Relaxed structures: amorphous Si66Mg19Zr15 oxide

A learned potential made each cell by melting and quenching, and DFT then relaxed it at 0 K.

A cell of the glass, with its volume free (Mg7O65Si24Zr5), relaxed in r2SCAN+rVV10:
101
Lattice="11.0955 0 0 0 11.0955 0 0 0 11.0955" pbc="T T T"
Zr 8.83 8.353 0.203
O 10.246 1.955 0.365
O 3.332 5.057 0.394
Si 7.312 5.168 0.363
O 7.27 6.775 0.62
Si 1.083 8.967 0.73
O 9.415 10.466 0.713
Si 0.651 2.544 0.801
O 0.389 4.11 0.813
O 5.892 4.568 0.82
Mg 0.728 6.013 0.946
O 6.339 0.551 0.985
O 8.555 4.53 1.308
Si 4.549 5.206 1.461
O 1.44 7.696 1.693
O 0.886 10.177 1.902
O 4.831 6.716 2.006
O 1.058 1.787 2.196
O 8.466 8.273 2.204
Si 6.277 0.081 2.525
Zr 6.529 7.712 2.509
O 5.904 9.598 2.639
O 4.214 4.284 2.737
Si 0.733 0.39 2.888
Si 8.82 4.304 2.889
O 7.806 0.31 3.058
O 8.704 2.711 3.081
Mg 9.317 9.689 3.183
Mg 1.664 8.71 3.301
O 5.267 1.029 3.375
O 10.332 4.655 3.368
O 10.284 0.478 3.471
O 1.786 4.031 3.625
O 7.752 5.265 3.607
Si 8.863 1.285 3.783
O 10.861 8.555 3.787
Si 3.346 4.223 4.083
O 1.744 11.07 4.074
Si 0.495 4.614 4.389
O 6.263 7.238 4.52
O 0.857 6.228 4.57
O 3.087 8.945 4.643
Si 4.764 1.533 4.835
O 3.817 2.84 4.812
Si 10.88 7.434 4.912
O 8.463 9.835 4.866
O 3.444 5.564 4.986
Mg 4.374 7.365 4.998
O 9.519 6.735 5.341
Si 2.693 10.421 5.266
O 8.659 1.581 5.361
O 3.95 0.299 5.522
Zr 7.674 6.109 5.472
O 6.066 1.911 5.72
O 0.324 3.931 5.827
Si 7.519 2.451 6.136
O 7.761 4.038 6.054
O 0.731 8.064 6.091
Mg 2.165 6.509 6.385
Si 8.595 9.757 6.412
O 1.748 10.347 6.582
O 7.921 8.293 6.799
O 3.982 7.239 6.889
O 10.157 9.927 6.88
Si 0.556 9.367 7.093
O 7.768 10.793 7.357
O 7.553 5.988 7.574
O 0.794 6.011 7.713
O 7.703 2.241 7.779
Zr 0.722 3.9 7.856
Mg 8.209 4.246 8.238
Si 7.571 7.5 8.181
O 0.99 1.938 8.252
Si 4.474 7.586 8.381
Si 7.721 0.767 8.549
O 0.716 8.755 8.542
O 6.065 7.869 8.605
O 3.688 8.941 8.741
O 10.143 4.221 8.818
O 2.433 4.304 8.958
O 8.816 7.736 9.187
O 2.794 0.237 9.255
Zr 11.028 7.03 9.252
O 6.405 0.554 9.44
O 4.1 6.367 9.379
O 8.984 0.767 9.519
Si 1.469 1.11 9.533
Si 3.369 9.98 9.912
Si 2.88 5.473 9.965
O 0.301 0.1 10.089
O 7.811 4.597 10.068
O 1.579 6.413 10.286
Si 9.961 0.464 10.773
O 1.753 2.101 10.806
Mg 9.768 4.332 10.776
O 7.196 9.437 10.78
O 4.685 10.224 10.779
Si 6.209 10.704 10.76
O 10.896 8.614 10.944
O 10.1 6.32 10.995
O 2.353 9.372 10.985

A cell of the glass, with its volume free (Mg7O65Si23Zr6), relaxed in r2SCAN+rVV10:
101
Lattice="11.2846 0 0 0 11.2846 0 0 0 11.2846" pbc="T T T"
O 1.13 7.13 0.127
O 5.312 1.583 0.35
Si 2.429 6.159 0.385
Si 7.923 10.43 0.422
O 2.404 2.231 0.608
Si 5.676 3.196 0.631
O 3.724 6.887 0.944
O 7.818 8.913 0.956
O 0.274 9.495 1.106
O 1.987 4.832 1.22
Si 7.689 7.357 1.328
O 4.418 3.743 1.526
O 7.463 0.074 1.636
O 7.002 3.182 1.616
Si 2.813 3.48 1.584
Zr 5.508 0.397 2.026
O 9.126 6.969 1.988
Mg 4.757 7.826 2.231
O 6.555 7.018 2.433
O 4.778 9.849 2.427
Si 0.202 10.077 2.603
O 10.93 0.298 2.68
O 3.626 0.754 3.238
Si 7.214 2.703 3.167
O 2.551 3.168 3.151
O 1.692 9.901 3.208
Si 9.877 7.567 3.302
O 10.441 9.058 3.326
O 6.148 1.518 3.487
O 11.056 6.496 3.588
O 8.684 2.237 3.716
O 11.158 3.594 3.653
Mg 7.249 5.885 3.937
Zr 3.423 10.097 4.047
Zr 10.701 1.673 4.117
Si 2.855 1.93 4.112
O 6.906 3.965 4.15
O 4.194 8.054 4.16
Si 10.824 5.03 4.3
O 8.613 7.7 4.391
O 9.191 5.066 4.514
O 1.476 1.256 4.653
O 5.88 6.244 5.436
Si 5.156 7.673 5.402
O 6.405 8.77 5.392
O 10.699 0.007 5.546
O 3.676 2.31 5.471
O 0.478 5.134 5.631
Zr 8.347 3.583 5.703
Si 8.018 8.485 5.696
O 4.443 11.141 5.737
O 2.301 9.595 5.827
O 8.341 10.018 6.033
O 9.827 2.283 6.089
Mg 6.308 10.692 6.247
Mg 1.235 11.235 6.192
O 7.3 1.229 6.371
Si 3.833 1.144 6.625
O 1.93 7.173 6.676
Zr 9.26 0.404 6.802
O 4.341 8.021 6.76
O 6.629 3.614 6.937
Si 0.786 6.072 6.9
O 8.234 7.464 6.91
Si 2.786 8.504 6.919
O 8.951 4.889 7.087
Mg 5.661 5.282 7.187
O 10.736 6.894 7.28
O 2.479 0.804 7.428
Si 6.55 2.125 7.564
Si 9.249 6.363 7.596
O 4.968 1.649 7.702
O 4.012 4.919 8.096
O 1.254 5.132 8.118
O 6.095 10.409 8.135
O 2.677 9.167 8.394
O 10.034 10.995 8.45
Si 2.616 4.64 8.814
O 6.319 6.209 8.823
O 7.217 1.775 8.946
O 2.381 3.101 9.221
O 8.994 6.408 9.193
Si 6.279 9.507 9.411
O 7.474 8.458 9.459
Si 7.521 6.843 9.668
Si 3.438 9.659 9.74
Mg 5.686 0.892 9.758
Mg 4.907 5.511 9.937
O 4.848 8.853 9.895
O 11.24 9.165 9.942
Si 10.568 10.67 9.937
O 3.742 11.275 9.868
Zr 2.203 1.39 10.106
O 0.474 0.468 10.224
O 2.892 5.561 10.187
O 5.755 3.961 10.557
O 6.659 10.59 10.624
O 2.436 9.338 10.956
O 9.326 10.756 10.991
Si 0.943 8.721 11.164
O 7.345 6.537 11.258

A cell of the glass, with its volume free (Mg7O65Si24Zr5), relaxed in r2SCAN+rVV10:
101
Lattice="11.072 0 0 0 11.072 0 0 0 11.072" pbc="T T T"
Si 2.261 3.49 0.193
O 4.362 10.421 0.299
O 1.643 6.682 0.44
Si 0.183 7.346 0.403
O 4.745 7.357 0.503
O 3.27 4.629 0.855
O 8.186 5.325 0.922
Mg 8.674 1.011 1.136
O 10.717 0.721 1.358
O 1.614 2.613 1.38
O 5.817 4.545 1.655
Si 4.978 10.442 1.715
O 6.451 0.207 1.852
O 10.77 7.59 1.922
Si 5.189 7.472 2.046
Si 4.271 4.81 2.134
Si 7.164 5.391 2.135
Si 0.657 1.607 2.202
O 6.679 6.916 2.415
O 5.083 9.008 2.513
O 4.098 0.292 2.738
O 4.191 6.322 2.746
O 8.331 1.398 3.085
O 1.554 0.672 3.18
O 10.758 2.466 3.209
O 3.886 3.671 3.205
Si 6.798 0.796 3.324
O 7.719 4.685 3.482
O 5.914 2.032 3.819
Si 2.97 0.382 3.851
O 10.308 5.3 3.944
Zr 11.031 7.307 4.008
Si 9.59 1.826 4.097
O 6.868 10.611 4.323
Si 4.58 2.783 4.352
O 0.269 9.324 4.43
Si 8.974 4.654 4.495
O 3.408 1.71 4.815
O 9.96 0.545 4.953
O 9.072 3.052 5.044
O 3.04 10.327 4.986
O 9.413 7.449 5.089
Si 10.911 10.387 5.529
O 5.001 3.71 5.565
O 1.122 6.837 5.61
Si 6.245 10.25 5.764
O 5.516 8.804 5.856
O 8.464 5.199 5.985
O 5.342 0.424 6.253
O 0.968 0.19 6.387
Si 9.051 6.684 6.466
Zr 3.308 0.262 6.71
O 3.38 7.326 6.733
O 9.97 9.712 6.66
O 7.465 10.327 6.853
Si 5.545 3.857 7.076
Si 1.773 7.128 7.05
O 8.035 7.771 7.116
Si 4.567 8.322 7.1
Mg 8.756 3.391 7.153
O 5.9 5.421 7.262
O 6.805 2.906 7.412
Si 8.612 9.274 7.381
O 10.988 3.316 7.593
O 10.125 6.246 7.567
O 3.913 9.706 7.688
O 1.149 8.485 7.779
O 2.351 1.815 7.905
Mg 6.703 0.946 8.024
Zr 0.334 1.432 8
O 4.314 3.465 8.055
O 8.889 1.537 8.161
O 1.688 6.044 8.288
O 5.463 7.761 8.35
O 4.555 0.948 8.649
Si 5.82 6.179 8.705
Si 3.646 2.255 8.852
Zr 11.052 5.057 8.918
O 8.901 9.375 8.939
O 9.152 3.913 9.228
O 1.048 10.728 9.184
Si 1.366 9.138 9.259
O 4.532 5.59 9.477
O 7.152 5.872 9.533
O 6.65 10.625 9.45
Si 9.178 2.285 9.6
Mg 4.727 10.183 9.568
O 2.837 8.63 9.743
O 10.658 1.678 9.918
Si 7.842 9.783 10.164
O 1.195 4.168 10.293
O 3.236 2.535 10.372
Zr 3.278 6.781 10.427
Mg 7.619 4.234 10.512
O 10.297 6.451 10.475
O 0.35 8.786 10.57
Mg 8.339 6.882 10.745
O 8.113 2.312 10.826
Mg 10.783 10.793 10.755
O 7.392 8.489 10.953
O 8.867 10.682 11.015

A cell of the glass, with its volume free (Mg7O65Si24Zr5), relaxed in r2SCAN+rVV10:
101
Lattice="10.9404 0 0 0 10.9404 0 0 0 10.9404" pbc="T T T"
O 5.878 2.344 0.22
Si 1.913 10.324 0.226
O 3.503 10.411 0.29
O 6.001 10.398 0.546
O 1.305 0.817 0.716
O 9.605 4.526 0.951
Si 8.212 5.359 1.247
O 1.396 9.14 1.191
Si 4.649 10.386 1.431
O 1.278 4.005 1.54
O 7.054 4.296 1.594
Si 5.954 3.081 1.673
Mg 4.433 5.755 1.691
O 4.489 3.729 2.014
Si 10.647 3.851 1.979
O 9.962 8.626 1.995
O 10.46 2.155 2.09
Si 0.791 1.149 2.21
O 4.614 8.985 2.2
O 4.372 0.709 2.417
O 8.584 6.419 2.425
O 7.288 8.773 2.458
Si 0.459 9.162 2.522
O 5.783 6.623 2.632
Si 8.664 7.998 2.716
O 6.626 2.028 2.754
O 2.88 5.974 2.842
Si 5.822 8.155 2.927
O 0.287 10.743 2.923
O 2.061 1.809 3.011
Mg 2.75 3.91 3.123
O 10.089 4.159 3.451
Si 3.406 1.032 3.694
O 1.063 8.403 3.811
Mg 9.395 2.276 3.887
O 8.452 0.482 4.049
Si 7.039 1.283 4.133
O 9.024 8.215 4.331
Zr 1.985 6.524 4.407
O 5.658 8.574 4.482
O 3.034 10.712 4.513
O 3.884 2.362 4.597
O 1.825 4.578 4.758
O 5.934 0.475 4.955
O 7.562 2.572 5.054
O 10.761 2.311 5.199
Mg 10.921 4.277 5.199
O 10.812 6.288 5.264
Si 9.45 7.097 5.468
O 3.255 7.743 5.509
Mg 1.904 9.583 5.479
Mg 9.197 10.127 5.452
O 8.227 6.109 5.767
Si 4.862 7.994 5.763
O 0.172 10.688 5.779
O 5.624 6.605 6.08
Si 0.449 1.283 6.229
Si 3.501 2.487 6.197
O 2.034 1.795 6.414
Si 7.514 3.01 6.644
O 3.651 4.017 6.713
O 6.601 4.33 6.671
Si 6.903 5.899 6.706
O 9.57 8.195 6.672
O 5.138 9.098 6.909
Zr 5.85 10.93 6.889
O 9.076 3.225 7.006
O 7.966 10.515 7.138
O 4.335 1.478 7.186
O 2.458 10.004 7.373
O 6.77 1.966 7.658
O 0.114 1.445 7.82
O 0.855 8.007 8.012
Si 3.785 4.773 8.172
O 4.194 6.346 8.239
O 7.244 6.36 8.223
Si 10.199 8.116 8.181
Mg 2.136 0.857 8.32
Si 1.987 9.039 8.551
Si 8.541 10.444 8.706
O 9.918 9.591 8.752
Zr 9.667 2.623 8.884
O 2.324 4.622 8.887
O 4.92 3.954 8.983
O 9.654 6.85 9
O 5.461 10.853 9.011
Zr 5.227 2.066 9.33
O 8.682 4.343 9.308
Si 8.345 5.91 9.341
O 8.718 0.95 9.396
O 2.907 8.175 9.509
O 7.571 9.482 9.576
O 1.462 10.23 9.615
O 3.142 1.972 9.688
Si 4.152 7.148 9.693
O 0.328 3.016 10.029
O 5.373 8.211 9.955
Si 6.04 9.675 10.022
Zr 2.081 3.525 10.488
O 3.937 6.075 10.839
O 7.85 6.23 10.859

A cell of the glass, with its volume free (Mg6O64Si23Zr6), relaxed in r2SCAN+rVV10:
99
Lattice="10.8211 0 0 0 10.8211 0 0 0 10.8211" pbc="T T T"
O 3.891 1.508 0.055
Si 9.216 2.201 0.2
O 3.504 7.95 0.306
Si 7.046 7.764 0.494
O 9.228 0.626 0.582
Si 5.105 0.929 0.88
Si 10.07 7.651 0.904
O 8.474 7.175 1.008
O 8.377 3.091 1.286
O 2.938 3.998 1.356
Mg 8.935 5.26 1.452
O 10.276 9.149 1.52
O 4.634 10.377 1.521
O 10.702 6.402 1.662
O 6.163 8.204 1.735
Si 9.743 10.631 1.903
O 5.423 2.093 1.976
Zr 4.266 8.551 2.031
O 6.84 5.37 2.347
O 0.079 0.782 2.456
Zr 6.819 3.323 2.568
O 8.568 10.494 3.02
Zr 3.244 3.13 3.122
O 1.115 3.153 3.161
O 5.025 4.243 3.436
O 9.212 4.775 3.376
Mg 0.426 5.371 3.402
O 4.739 6.967 3.412
O 3.435 1.154 3.461
Si 5.753 5.697 3.553
Si 0.293 1.847 3.665
O 2.612 9.288 3.684
O 1.685 6.765 3.843
O 4.947 9.778 4.185
Si 3.549 10.599 4.28
O 9.771 2.223 4.449
O 7.144 2.839 4.444
Si 8.248 10.063 4.559
O 1.117 0.927 4.715
Si 2.172 7.983 4.687
O 7.43 8.696 4.658
O 2.944 3.97 4.921
O 6.424 6.043 5.019
Zr 9.028 3.942 5.125
Zr 5.559 8.068 5.15
O 7.433 0.404 5.325
O 9.651 9.915 5.39
O 0.083 4.713 5.507
O 3.432 7.723 5.726
O 3.176 0.097 5.841
Si 7.027 1.877 5.798
O 1.011 8.507 5.752
Si 1.821 0.956 6.148
O 5.491 1.79 6.306
Si 0.001 9.575 6.394
Si 2.644 3.858 6.479
O 1.855 2.439 6.744
O 7.993 2.744 6.755
O 8.973 5.19 6.892
Mg 7.301 6.327 6.983
O 6.103 7.971 7.028
O 0.856 -0.001 7.063
O 1.848 5.137 7.128
Si 10.809 5.136 7.098
O 4.048 3.725 7.318
Mg 2.557 6.98 7.403
Si 4.778 2.322 7.665
O 0.059 6.633 7.81
O 10.315 9.082 7.886
O 7.218 0.214 8.289
O 3.739 1.23 8.274
O 10.674 3.985 8.293
O 8.306 7.548 8.276
Mg 8.215 4.025 8.421
O 6.439 5.178 8.377
Si 9.868 7.64 8.59
Zr 6.749 9.127 8.589
O 4.209 6.815 8.726
O 2.344 8.454 8.718
O 5.947 2.516 8.783
Mg 1.02 9.814 8.999
O 4.889 9.292 9.282
Si 6.962 1.39 9.354
Si 5.327 5.759 9.39
Si 3.715 8.216 9.534
O 8.326 2.285 9.617
O 2.412 3.018 9.616
Si 2.846 1.46 9.655
O 1.689 0.436 9.883
Si 10.799 4.302 9.914
O 10.397 7.899 10.112
O 4.285 4.781 10.162
O 9.376 5.024 10.218
O 1.373 5.094 10.306
O 6.192 6.681 10.439
O 7.481 9.011 10.405
Si 2.784 4.256 10.6
O 10.66 2.859 10.726
O 6.434 0.829 10.769

A cell of the glass, with its volume free (Mg7O65Si24Zr5), relaxed in r2SCAN+rVV10:
101
Lattice="11.1502 0 0 0 11.1502 0 0 0 11.1502" pbc="T T T"
O 6.274 0.468 0.087
O 4.716 7.003 0.188
O 4.38 9.554 0.152
O 0.27 7.241 0.447
Zr 4.349 0.345 0.517
O 4.262 2.505 0.504
Si 5.694 3.255 0.648
Si 6.136 6.242 0.555
Si 1.593 8.147 0.606
O 9.617 5.417 0.713
Si 7.56 10.794 0.669
O 5.338 4.834 0.93
O 1.23 9.639 0.897
Zr 2.163 3.123 1.17
O 10.974 1.192 1.346
Si 9.451 1.84 1.266
Mg 3.503 5.699 1.257
O 2.244 1.011 1.538
O 0.555 4.226 1.53
O 8.393 0.717 1.713
O 6.931 6.769 1.775
O 2.58 7.462 1.845
O 6.563 2.742 1.889
O 7.141 9.802 1.886
Si 10.209 4.569 1.969
O 9.436 3.146 2.192
Mg 8.057 8.164 2.176
O 4.904 0.309 2.493
Si 0.95 0.916 2.591
O 3.083 4.086 2.558
O 9.752 8.386 2.876
Mg 7.133 0.059 3.328
O 9.946 5.326 3.382
Si 2.921 7.992 3.41
O 0.619 10.775 3.416
O 1.138 2.252 3.495
Si 6.653 2.99 3.508
O 3.411 9.531 3.45
O 7.462 4.376 3.723
Si 4.193 10.901 3.83
O 5.136 3.107 4.042
O 4.092 7.035 4.026
Zr 11.118 8.985 3.979
O 7.441 1.785 4.196
O 1.549 7.796 4.194
Zr 3.214 2.887 4.369
O 3.277 0.89 4.508
Si 8.846 4.777 4.46
O 5.479 10.584 4.79
O 7.87 10.342 5.185
O 9.864 0.964 5.279
O 9.502 3.57 5.326
Mg 0.064 2.545 5.362
O 8.357 5.924 5.496
O 1.634 3.754 5.616
Si 4.312 6.806 5.649
O 10.337 9.442 5.741
O 5.728 6.101 5.948
Si 9.37 10.689 5.896
Si 6.508 10.781 6.054
O 3.086 5.91 6.18
O 3.933 3.448 6.339
O 4.176 8.247 6.372
O 6.603 1.157 6.546
Si 7.138 5.516 6.507
Zr 8.525 2.152 6.567
Si 2.679 4.428 6.673
O 7.057 3.888 6.768
Mg 5.464 2.609 7.228
O 6.083 9.777 7.242
O 8.895 11.148 7.347
O 10.67 2.379 7.435
Si 4.611 9.183 7.62
O 1.887 1.282 7.843
O 3.548 10.375 7.837
O 7.523 6.333 7.856
O 2.262 4.57 8.214
O 4.489 1.642 8.54
Si 3.242 0.679 8.571
Si 0.504 1.775 8.571
O 8.109 2.005 8.632
O 4.722 8.271 8.964
Mg 9.09 0.233 9.223
Si 8.117 5.995 9.302
O 8.652 4.459 9.352
O 11.019 0.584 9.467
Si 1.555 4.421 9.644
O 1.023 2.871 9.777
O 0.293 5.4 9.762
O 9.361 6.927 9.788
Si 8.098 3.03 9.857
O 2.814 0.385 10.142
O 6.887 6.145 10.31
O 2.516 7.885 10.429
O 6.618 3.239 10.472
Si 4.11 8.242 10.455
Si 10.487 6.247 10.75
O 8.531 10.308 10.68
O 9.133 2.313 10.903
O 2.571 4.632 10.912
Mg 1.017 0.035 10.96
